Relaxed structures from a DFT study of Ta(NtBu)(NEt2)3 adsorbed on amorphous HfO2 with 6.7 OH per nm²

They can include metastable forms and reference structures, such as a clean host or a free molecule. Learned potentials proposed many of the starting structures, and made any amorphous part.

A slab (C16H67Hf56N4O126Ta), relaxed in r2SCAN+rVV10 with the first 98 atoms held:
270
Lattice="15.2472 0 0 -0.319 15.6743 0 0 0 37" pbc="T T F"
H 7.604 2.005 5
H -0.179 9.842 5
O 8.225 2.324 5.655
O 0.442 10.161 5.655
H 1.45 0.731 6.021
H 4.524 0.803 6.006
H 8.914 8.568 6.021
H 11.988 8.641 6.006
O 8.821 7.727 6.479
O 1.038 15.564 6.479
O 3.826 1.022 6.627
O 11.291 8.86 6.627
H 10.919 1.131 6.691
H 3.136 8.968 6.691
O 7.547 5.319 6.869
O -0.236 13.156 6.869
O 5.129 7.232 7.066
O 12.593 15.069 7.066
Hf 7.816 3.453 7.209
H 10.625 4.383 7.22
Hf 0.033 11.29 7.209
H 2.842 12.22 7.22
O 5.897 3.012 7.3
O 10.089 3.586 7.311
O 13.361 10.85 7.3
O 2.306 11.423 7.311
O 10.721 0.922 7.61
Hf 7.031 7.106 7.559
O 2.938 8.759 7.61
Hf 14.495 14.944 7.559
O 2.511 3.734 7.75
O 9.975 11.571 7.75
O 11.856 6.194 7.916
Hf 10.344 7.409 7.914
O 4.073 14.031 7.916
Hf 2.561 15.247 7.914
Hf 4.123 2.649 7.981
H 1.353 7.215 7.958
Hf 11.587 10.486 7.981
H 8.817 15.052 7.958
O 14.827 1.235 8.287
O 7.044 9.072 8.287
O 0.89 6.638 8.578
O 8.354 14.475 8.578
O 14.596 4.25 8.751
Hf 4.214 7.455 8.782
O 6.813 12.088 8.751
Hf 11.678 15.292 8.782
O 8.764 6.704 8.932
O 0.981 14.541 8.932
Hf 10.463 2.474 9.042
Hf 2.68 10.312 9.042
O 3.262 1.059 9.13
O 8.433 2.797 9.117
Hf 1.417 4.688 9.109
O 10.726 8.896 9.13
O 0.65 10.634 9.117
Hf 8.881 12.526 9.109
Hf 13.088 5.505 9.356
O 3.423 5.713 9.389
O 6.07 6.754 9.431
Hf 5.305 13.342 9.356
O 10.887 13.55 9.389
O 13.534 14.591 9.431
O 11.571 4.074 9.567
O 3.788 11.911 9.567
O 12.37 1.489 9.836
Hf 14.381 2.308 9.78
O 4.587 9.326 9.836
Hf 6.598 10.145 9.78
O 4.514 3.097 9.872
O 11.978 10.934 9.872
O 10.217 0.44 9.973
O 13.995 7.212 9.951
O 2.434 8.277 9.973
O 6.212 15.049 9.951
O 1.076 2.909 10.215
O 8.54 10.746 10.215
O 6.831 4.718 10.661
Hf 7.788 6.702 10.7
Hf 0.68 7.495 10.69
O 14.295 12.555 10.661
Hf 0.005 14.54 10.7
Hf 8.144 15.332 10.69
Hf 4.758 4.939 10.828
Hf 12.222 12.776 10.828
Hf 2.804 2.056 10.92
Hf 10.268 9.893 10.92
O 0.854 5.526 10.956
O 8.318 13.363 10.956
O 11.955 6.266 11.061
O 4.172 14.104 11.061
O 10.081 2.694 11.168
Hf 8.046 3.218 11.179
O 13.575 4.257 11.203
O 2.298 10.531 11.168
Hf 0.263 11.055 11.179
O 5.792 12.095 11.203
O 1.76 0.338 11.342
O 14.61 0.882 11.259
O 7.296 1.351 11.35
O 9.194 8.192 11.339
O 6.809 8.737 11.27
O 14.74 9.184 11.328
O 3.045 4.094 11.593
Hf 11.311 4.389 11.635
O 9.19 5.202 11.554
O 10.513 11.917 11.6
Hf 3.532 12.225 11.63
O 1.405 13.027 11.551
Hf 11.385 0.892 11.742
Hf 3.583 8.728 11.75
O 4.583 6.874 11.795
Hf 13.143 7.805 11.764
O 12.063 14.7 11.79
Hf 5.338 15.592 11.821
O 4.309 1.355 12.142
O 11.673 9.073 12.161
O 9.659 0.075 12.474
O 12.14 2.625 12.498
O 1.838 7.909 12.469
O 4.362 10.459 12.484
Hf 14.955 4.73 12.606
O 14.536 6.726 12.607
Hf 7.192 12.583 12.593
O 6.846 14.595 12.6
O 7.335 6.672 12.731
O 14.817 14.496 12.73
O 5.15 4.582 12.92
O 12.619 12.402 12.921
Hf 0.579 0.928 12.988
Hf 8.028 8.782 12.993
O 2.202 2.263 13.184
O 9.648 10.117 13.237
O 0.097 11.4 13.244
O 14.944 2.765 13.261
O 7.879 3.593 13.251
O 7.145 10.622 13.281
O 10.694 4.807 13.529
O 2.888 12.564 13.527
Hf 3.087 4.204 13.576
Hf 10.547 12.053 13.586
O 11.845 0.537 13.83
O 1.388 5.254 13.815
Hf 8.741 5.526 13.754
Hf 5.463 6.712 13.752
O 4.011 8.387 13.848
O 8.86 13.112 13.824
Hf 0.954 13.33 13.756
Hf 12.948 14.523 13.751
O 4.408 14.902 13.821
H 14.991 7.152 13.92
O 13.4 9.224 14.009
O 5.636 12.387 14.048
H 7.243 15.009 13.951
Hf 3.69 1.014 14.098
O 6.011 1.407 14.121
O 13.417 4.494 14.094
O 9.435 7.591 14.069
Hf 5.338 10.19 14.149
O 1.662 15.432 14.071
Hf 13.145 2.312 14.151
Hf 11.133 8.86 14.165
O 12.233 7.079 14.321
O 14.269 0.577 14.405
Hf 6.183 3.464 14.372
Hf 2.187 7.274 14.383
O 6.449 8.443 14.396
Hf 13.65 11.253 14.376
Hf 9.687 15.141 14.377
O 3.737 5.935 14.628
O 11.214 13.784 14.627
O 4.121 2.995 14.796
O 0.117 7.399 14.84
O 11.574 10.865 14.825
O 6.806 5.397 14.871
O 14.296 13.199 14.862
O 7.622 15.264 14.872
Hf 4.115 13.276 14.957
Hf 11.875 5.261 15.091
H 1.516 2.104 15.635
O 11.971 3.098 15.697
O 9.766 5.321 15.709
O 4.272 11.094 15.705
O 2.049 13.215 15.687
Hf 13.721 8.146 15.803
Hf 6.402 0.468 15.885
O 10.156 0.729 15.927
H 11.247 2.491 15.958
O 2.307 8.411 16.014
O 4.255 0.531 16.121
H 15.059 3.832 16.124
H 3.531 10.585 16.068
O 6.661 2.595 16.239
O 14.133 10.279 16.163
O 11.662 8.696 16.251
H 9.391 5.809 16.447
H 1.692 13.702 16.435
O 5.502 14.106 16.417
H 1.245 0.006 16.528
H 9.406 0.799 16.54
H 6.274 13.531 16.469
C 1.489 2.575 16.631
H 2.161 3.437 16.583
O 13.019 6.211 16.613
H 1.52 8.498 16.573
H 11.601 9.575 16.643
H 3.658 0.953 16.79
H 14.583 2.254 16.804
C 0.063 3.068 16.867
H 7.169 2.873 17.005
H 14.604 10.445 16.983
H 3.757 5.153 17.179
H 4.33 3.531 17.416
H 6.184 5.162 17.422
O 7.643 0.594 17.482
H 13.362 5.896 17.451
O 14.825 8.252 17.494
C 1.258 0.362 17.57
N 2.013 1.621 17.617
H 0.208 0.527 17.847
H -0.031 3.513 17.863
C 4.203 4.493 17.936
H 2.321 6.707 17.939
H -0.14 7.503 18.021
H 7.527 15.484 17.998
C 5.576 5.029 18.321
H 2.569 14.772 18.252
H 0.947 14.048 18.406
C 1.52 14.976 18.487
H 5.257 1.882 18.635
H 0.994 5.737 18.611
H 5.503 6.002 18.809
C 1.865 6.351 18.865
H 6.086 4.346 19.004
N 3.269 4.306 19.051
H 5.579 0.262 19.197
Ta 2.672 2.45 19.383
H 1.531 7.231 19.422
C 5.337 1.274 19.55
H 1.474 15.289 19.534
H 14.113 1.996 19.601
C 2.83 5.53 19.71
H 7.386 1.895 19.775
H 3.696 6.148 19.977
N 4.04 1.281 20.219
C 6.488 1.816 20.389
H 14.627 4.353 20.383
H 14.724 0.61 20.516
N 1.327 2.546 20.541
C 14.33 1.624 20.605
H 2.346 5.243 20.643
H 3.484 14.243 20.603
H 6.237 2.8 20.791
H 5.135 14.646 21.08
H 6.714 1.157 21.229
H 13.396 1.585 21.17
C 0.109 2.53 21.298
C 14.804 3.958 21.386
C 4.084 14.756 21.355
C 3.995 0.547 21.478
H 2.974 0.615 21.853
H 13.862 3.979 21.94
H 0.271 4.611 21.89
H 4.634 1.035 22.227
H 3.942 14.251 22.312
H 0.746 0.968 22.66
C 0.392 2 22.708
H 1.16 2.605 23.192
H 14.735 2.023 23.32

A slab (C16H67Hf56N4O126Ta), relaxed in r2SCAN+rVV10 with the first 98 atoms held:
270
Lattice="15.2472 0 0 -0.319 15.6743 0 0 0 37" pbc="T T F"
H 7.604 2.005 5
H -0.179 9.842 5
O 8.225 2.324 5.655
O 0.442 10.161 5.655
H 1.45 0.731 6.021
H 4.524 0.803 6.006
H 8.914 8.568 6.021
H 11.988 8.641 6.006
O 8.821 7.727 6.479
O 1.038 15.564 6.479
O 3.826 1.022 6.627
O 11.291 8.86 6.627
H 10.919 1.131 6.691
H 3.136 8.968 6.691
O 7.547 5.319 6.869
O -0.236 13.156 6.869
O 5.129 7.232 7.066
O 12.593 15.069 7.066
Hf 7.816 3.453 7.209
H 10.625 4.383 7.22
Hf 0.033 11.29 7.209
H 2.842 12.22 7.22
O 5.897 3.012 7.3
O 10.089 3.586 7.311
O 13.361 10.85 7.3
O 2.306 11.423 7.311
O 10.721 0.922 7.61
Hf 7.031 7.106 7.559
O 2.938 8.759 7.61
Hf 14.495 14.944 7.559
O 2.511 3.734 7.75
O 9.975 11.571 7.75
O 11.856 6.194 7.916
Hf 10.344 7.409 7.914
O 4.073 14.031 7.916
Hf 2.561 15.247 7.914
Hf 4.123 2.649 7.981
H 1.353 7.215 7.958
Hf 11.587 10.486 7.981
H 8.817 15.052 7.958
O 14.827 1.235 8.287
O 7.044 9.072 8.287
O 0.89 6.638 8.578
O 8.354 14.475 8.578
O 14.596 4.25 8.751
Hf 4.214 7.455 8.782
O 6.813 12.088 8.751
Hf 11.678 15.292 8.782
O 8.764 6.704 8.932
O 0.981 14.541 8.932
Hf 10.463 2.474 9.042
Hf 2.68 10.312 9.042
O 3.262 1.059 9.13
O 8.433 2.797 9.117
Hf 1.417 4.688 9.109
O 10.726 8.896 9.13
O 0.65 10.634 9.117
Hf 8.881 12.526 9.109
Hf 13.088 5.505 9.356
O 3.423 5.713 9.389
O 6.07 6.754 9.431
Hf 5.305 13.342 9.356
O 10.887 13.55 9.389
O 13.534 14.591 9.431
O 11.571 4.074 9.567
O 3.788 11.911 9.567
O 12.37 1.489 9.836
Hf 14.381 2.308 9.78
O 4.587 9.326 9.836
Hf 6.598 10.145 9.78
O 4.514 3.097 9.872
O 11.978 10.934 9.872
O 10.217 0.44 9.973
O 13.995 7.212 9.951
O 2.434 8.277 9.973
O 6.212 15.049 9.951
O 1.076 2.909 10.215
O 8.54 10.746 10.215
O 6.831 4.718 10.661
Hf 7.788 6.702 10.7
Hf 0.68 7.495 10.69
O 14.295 12.555 10.661
Hf 0.005 14.54 10.7
Hf 8.144 15.332 10.69
Hf 4.758 4.939 10.828
Hf 12.222 12.776 10.828
Hf 2.804 2.056 10.92
Hf 10.268 9.893 10.92
O 0.854 5.526 10.956
O 8.318 13.363 10.956
O 11.955 6.266 11.061
O 4.172 14.104 11.061
O 10.081 2.694 11.168
Hf 8.046 3.218 11.179
O 13.575 4.257 11.203
O 2.298 10.531 11.168
Hf 0.263 11.055 11.179
O 5.792 12.095 11.203
O 1.737 0.35 11.336
O 14.596 0.89 11.265
O 7.278 1.347 11.329
O 9.202 8.183 11.335
O 6.813 8.72 11.26
O 14.744 9.183 11.33
O 1.407 13.025 11.547
O 3.049 4.079 11.597
Hf 11.309 4.39 11.634
O 9.191 5.188 11.551
O 10.511 11.92 11.591
Hf 3.528 12.228 11.634
Hf 11.373 0.888 11.745
Hf 3.592 8.729 11.745
O 4.585 6.865 11.79
Hf 13.144 7.801 11.768
O 12.051 14.702 11.79
Hf 5.359 15.641 11.765
O 4.214 1.243 12.163
O 11.684 9.08 12.158
O 9.63 0.076 12.469
O 12.134 2.623 12.49
O 1.847 7.912 12.466
O 4.351 10.461 12.496
Hf 14.954 4.729 12.608
O 14.546 6.729 12.607
Hf 7.171 12.568 12.611
O 6.755 14.567 12.606
O 7.344 6.658 12.728
O 14.81 14.498 12.728
O 5.15 4.566 12.92
O 12.617 12.404 12.914
Hf 0.576 0.931 12.993
Hf 8.038 8.768 12.987
O 2.187 2.275 13.239
O 7.882 3.572 13.246
O 9.653 10.111 13.218
O 7.143 10.6 13.243
O 0.104 11.408 13.244
O 14.931 2.766 13.261
O 10.693 4.798 13.532
O 2.923 12.66 13.523
Hf 3.081 4.209 13.583
Hf 10.544 12.051 13.574
Hf 5.47 6.686 13.749
O 11.816 0.539 13.834
O 1.39 5.272 13.8
Hf 8.737 5.51 13.759
O 4.031 8.375 13.838
O 8.853 13.113 13.79
Hf 0.962 13.349 13.754
Hf 12.938 14.524 13.751
H 14.999 7.147 13.924
H 7.217 14.994 13.918
O 5.943 1.393 14.018
O 13.414 9.228 14.014
Hf 13.131 2.312 14.141
O 13.413 4.495 14.09
O 9.444 7.585 14.068
Hf 5.351 10.15 14.148
O 5.64 12.327 14.107
O 1.663 15.421 14.067
Hf 3.677 1.021 14.169
Hf 11.136 8.859 14.159
O 12.245 7.082 14.293
O 4.46 14.921 14.312
O 14.251 0.58 14.396
Hf 6.187 3.422 14.379
Hf 2.191 7.283 14.369
O 6.469 8.414 14.392
Hf 13.654 11.263 14.372
Hf 9.658 15.126 14.38
O 3.735 5.944 14.627
O 11.201 13.778 14.621
O 4.11 3.028 14.827
O 0.125 7.399 14.843
O 11.584 10.864 14.808
O 7.592 15.247 14.836
O 6.815 5.374 14.862
O 14.278 13.207 14.859
Hf 11.879 5.275 15.083
Hf 4.1 13.11 15.097
O 11.995 3.11 15.71
O 9.772 5.322 15.71
O 4.179 10.955 15.69
O 1.983 13.138 15.695
Hf 6.274 0.318 15.809
Hf 13.73 8.162 15.799
H 9.345 10.908 15.775
H 7.615 11.231 15.945
O 10.105 0.683 15.952
H 11.269 2.522 15.997
O 2.305 8.511 15.952
H 3.461 10.367 15.991
O 6.664 2.457 16.172
O 11.661 8.681 16.242
O 14.125 10.289 16.171
O 4.21 0.855 16.259
C 8.491 10.81 16.447
H 9.338 0.734 16.544
H 9.389 5.797 16.453
H 1.512 8.59 16.506
H 1.589 13.554 16.466
H 4.147 1.737 16.644
O 13.017 6.232 16.607
H 8.329 9.745 16.637
O 5.269 14.052 16.604
H 11.564 9.54 16.669
H 9.793 13.24 16.826
H 8.03 13.427 16.916
H 7.158 2.627 16.977
H 6.747 7.081 16.963
H 6.045 9.452 16.988
H 14.601 10.467 16.985
H 4.652 8.401 17.206
C 8.911 13.06 17.449
H 5.59 13.655 17.421
O 7.418 0.441 17.476
H 13.308 5.946 17.474
O 14.868 8.258 17.48
C 5.577 8.753 17.683
H 10.909 11.261 17.729
C 8.761 11.564 17.752
C 6.53 7.584 17.909
H -0.075 7.493 17.971
H 7.361 15.336 17.97
H 3.135 12.123 18.094
H 7.468 7.949 18.338
H 2.813 8.249 18.345
C 10.059 11.046 18.385
H 9.039 13.623 18.377
H 3.103 13.857 18.468
H 6.11 6.841 18.591
H 9.998 9.968 18.554
N 7.66 11.345 18.64
N 5.263 9.5 18.898
C 2.893 12.86 18.864
H 2.526 9.825 19.071
H 1.823 12.795 19.079
C 2.884 8.813 19.275
H 10.237 11.538 19.342
H 6.641 14.045 19.396
H 5.016 14.726 19.353
Ta 6.268 11.015 19.699
C 4.316 8.839 19.795
N 5.159 12.682 19.884
C 5.675 14.047 19.912
H 4.65 7.815 20.017
H 2.218 8.354 20.009
C 3.721 12.584 20.115
H 3.48 11.575 20.475
H 4.333 9.359 20.764
H 8.906 10.033 20.852
H 3.42 13.264 20.924
C 5.891 14.588 21.321
H 6.252 15.618 21.284
H 7.771 7.853 21.366
N 6.992 10.471 21.478
C 8.308 9.911 21.755
H 6.629 13.979 21.846
H 4.966 14.579 21.901
C 8.274 8.435 22.141
H 9.29 8.05 22.258
H 5.132 10.953 22.276
H 8.814 10.484 22.544
C 6.071 10.49 22.611
H 5.806 9.468 22.923
H 7.75 8.271 23.084
H 6.861 12.282 23.534
C 6.576 11.269 23.82
H 7.443 10.787 24.274
H 5.796 11.33 24.581

A slab (C16H67Hf56N4O126Ta), relaxed in r2SCAN+rVV10 with the first 98 atoms held:
270
Lattice="15.2472 0 0 -0.319 15.6743 0 0 0 37" pbc="T T F"
H 7.604 2.005 5
H -0.179 9.842 5
O 8.225 2.324 5.655
O 0.442 10.161 5.655
H 1.45 0.731 6.021
H 4.524 0.803 6.006
H 8.914 8.568 6.021
H 11.988 8.641 6.006
O 8.821 7.727 6.479
O 1.038 15.564 6.479
O 3.826 1.022 6.627
O 11.291 8.86 6.627
H 10.919 1.131 6.691
H 3.136 8.968 6.691
O 7.547 5.319 6.869
O -0.236 13.156 6.869
O 5.129 7.232 7.066
O 12.593 15.069 7.066
Hf 7.816 3.453 7.209
H 10.625 4.383 7.22
Hf 0.033 11.29 7.209
H 2.842 12.22 7.22
O 5.897 3.012 7.3
O 10.089 3.586 7.311
O 13.361 10.85 7.3
O 2.306 11.423 7.311
O 10.721 0.922 7.61
Hf 7.031 7.106 7.559
O 2.938 8.759 7.61
Hf 14.495 14.944 7.559
O 2.511 3.734 7.75
O 9.975 11.571 7.75
O 11.856 6.194 7.916
Hf 10.344 7.409 7.914
O 4.073 14.031 7.916
Hf 2.561 15.247 7.914
Hf 4.123 2.649 7.981
H 1.353 7.215 7.958
Hf 11.587 10.486 7.981
H 8.817 15.052 7.958
O 14.827 1.235 8.287
O 7.044 9.072 8.287
O 0.89 6.638 8.578
O 8.354 14.475 8.578
O 14.596 4.25 8.751
Hf 4.214 7.455 8.782
O 6.813 12.088 8.751
Hf 11.678 15.292 8.782
O 8.764 6.704 8.932
O 0.981 14.541 8.932
Hf 10.463 2.474 9.042
Hf 2.68 10.312 9.042
O 3.262 1.059 9.13
O 8.433 2.797 9.117
Hf 1.417 4.688 9.109
O 10.726 8.896 9.13
O 0.65 10.634 9.117
Hf 8.881 12.526 9.109
Hf 13.088 5.505 9.356
O 3.423 5.713 9.389
O 6.07 6.754 9.431
Hf 5.305 13.342 9.356
O 10.887 13.55 9.389
O 13.534 14.591 9.431
O 11.571 4.074 9.567
O 3.788 11.911 9.567
O 12.37 1.489 9.836
Hf 14.381 2.308 9.78
O 4.587 9.326 9.836
Hf 6.598 10.145 9.78
O 4.514 3.097 9.872
O 11.978 10.934 9.872
O 10.217 0.44 9.973
O 13.995 7.212 9.951
O 2.434 8.277 9.973
O 6.212 15.049 9.951
O 1.076 2.909 10.215
O 8.54 10.746 10.215
O 6.831 4.718 10.661
Hf 7.788 6.702 10.7
Hf 0.68 7.495 10.69
O 14.295 12.555 10.661
Hf 0.005 14.54 10.7
Hf 8.144 15.332 10.69
Hf 4.758 4.939 10.828
Hf 12.222 12.776 10.828
Hf 2.804 2.056 10.92
Hf 10.268 9.893 10.92
O 0.854 5.526 10.956
O 8.318 13.363 10.956
O 11.955 6.266 11.061
O 4.172 14.104 11.061
O 10.081 2.694 11.168
Hf 8.046 3.218 11.179
O 13.575 4.257 11.203
O 2.298 10.531 11.168
Hf 0.263 11.055 11.179
O 5.792 12.095 11.203
O 1.734 0.35 11.335
O 14.592 0.89 11.266
O 7.279 1.347 11.329
O 9.203 8.185 11.334
O 6.814 8.723 11.26
O 14.743 9.183 11.33
O 1.406 13.027 11.548
O 3.049 4.079 11.599
Hf 11.309 4.39 11.634
O 9.191 5.188 11.551
O 10.512 11.917 11.595
Hf 3.529 12.228 11.637
Hf 11.375 0.887 11.744
Hf 3.591 8.723 11.742
O 4.588 6.863 11.793
Hf 13.143 7.803 11.768
O 12.052 14.7 11.793
Hf 5.359 15.641 11.77
O 4.209 1.239 12.156
O 11.679 9.078 12.164
O 9.635 0.071 12.468
O 12.133 2.622 12.492
O 1.847 7.909 12.469
O 4.358 10.453 12.478
Hf 14.955 4.731 12.609
O 14.543 6.73 12.609
Hf 7.173 12.568 12.599
O 6.766 14.57 12.605
O 7.345 6.658 12.727
O 14.809 14.497 12.728
O 5.149 4.562 12.921
O 12.617 12.399 12.918
Hf 0.573 0.932 12.991
Hf 8.041 8.769 12.984
O 2.185 2.276 13.234
O 7.883 3.569 13.244
O 9.654 10.112 13.231
O 0.102 11.408 13.245
O 14.931 2.768 13.261
O 7.154 10.606 13.253
O 10.695 4.799 13.532
O 2.91 12.636 13.527
Hf 3.082 4.21 13.586
Hf 10.546 12.048 13.581
O 11.816 0.54 13.838
O 1.391 5.273 13.801
Hf 8.737 5.509 13.759
Hf 5.474 6.683 13.755
O 4.03 8.377 13.837
O 8.854 13.108 13.802
Hf 0.963 13.349 13.756
Hf 12.942 14.522 13.754
H 15.006 7.152 13.924
H 7.239 15.011 13.896
O 5.936 1.386 13.998
O 13.41 9.231 14.017
Hf 13.133 2.314 14.143
O 13.413 4.496 14.091
O 9.445 7.582 14.065
Hf 5.349 10.152 14.133
O 5.615 12.329 14.06
O 1.657 15.423 14.067
Hf 3.672 1.024 14.16
Hf 11.137 8.862 14.169
O 12.245 7.084 14.304
O 4.445 14.917 14.282
O 14.25 0.581 14.396
Hf 6.189 3.414 14.375
Hf 2.198 7.29 14.376
O 6.468 8.417 14.383
Hf 13.654 11.262 14.376
Hf 9.675 15.127 14.383
O 3.736 5.943 14.628
O 11.207 13.775 14.626
O 4.108 3.018 14.83
O 0.132 7.406 14.843
O 11.577 10.867 14.824
O 7.611 15.269 14.819
O 6.814 5.369 14.86
O 14.282 13.208 14.861
Hf 11.879 5.275 15.086
Hf 4.107 13.115 15.088
O 12.001 3.111 15.716
O 9.773 5.318 15.71
O 4.155 10.939 15.66
H 7.665 11.891 15.658
O 2.003 13.17 15.712
Hf 6.273 0.293 15.784
Hf 13.735 8.158 15.803
H 8.383 9.485 15.849
H 3.412 10.351 15.903
O 10.122 0.655 15.981
H 11.278 2.525 16.012
O 2.319 8.526 15.958
O 6.692 2.435 16.143
O 4.21 0.796 16.247
O 14.135 10.285 16.17
O 11.676 8.69 16.254
H 1.617 13.653 16.448
H 9.387 5.785 16.456
H 1.54 8.585 16.532
O 5.401 13.965 16.546
H 9.356 0.71 16.572
O 13.018 6.23 16.611
H 9.556 10.56 16.629
H 6.51 10.922 16.593
C 7.527 11.338 16.593
H 4.133 1.645 16.698
H 11.61 9.563 16.659
C 8.53 10.191 16.671
H 8.543 13.893 16.749
H 7.136 2.595 16.979
H 6.283 8.457 17.036
H 14.601 10.469 16.989
H 6.096 13.45 17.015
H 9.647 12.597 17.2
H 4.555 8.277 17.387
O 7.329 0.433 17.501
H 13.293 5.952 17.485
O 14.863 8.252 17.488
C 8.775 13.171 17.547
H 8.412 9.633 17.604
N 7.616 12.285 17.722
H 5.684 6.998 17.819
C 5.561 8.083 17.765
H -0.1 7.486 17.99
H 3.828 10.197 18.119
H 7.082 15.344 18.077
H 9.968 14.63 18.576
H 4.314 11.723 18.809
C 9.172 13.92 18.805
H 10.464 9.769 18.886
C 4.289 10.642 19.008
C 5.801 8.707 19.138
N 5.667 10.164 19.146
H 5.374 13.731 19.119
H 8.339 14.481 19.236
H 6.811 8.474 19.478
Ta 7.041 11.534 19.546
H 10.904 11.334 19.591
H 9.525 13.23 19.576
C 10.735 10.279 19.813
H 5.114 8.259 19.869
H 2.43 10.83 20.096
H 9.128 8.114 20.181
H 11.668 9.847 20.183
C 3.415 10.378 20.229
C 5.533 13.982 20.176
H 6.035 14.961 20.161
N 8.397 10.707 20.35
H 3.562 14.845 20.29
H 3.265 9.31 20.39
C 9.609 10.12 20.846
N 6.407 12.969 20.767
C 4.172 14.131 20.846
H 3.647 13.175 20.877
C 9.377 8.627 21.112
H 3.876 10.799 21.126
H 10.273 8.163 21.532
H 8.55 8.493 21.811
H 8.52 14.431 21.787
H 4.265 14.501 21.868
H 10.144 11.89 21.977
H 7.057 15.369 22.108
C 10.005 10.821 22.151
C 6.777 13.203 22.159
C 7.604 14.465 22.38
H 10.935 10.409 22.549
H 7.346 12.334 22.49
H 5.875 13.245 22.785
H 9.22 10.694 22.899
H 7.88 14.552 23.432
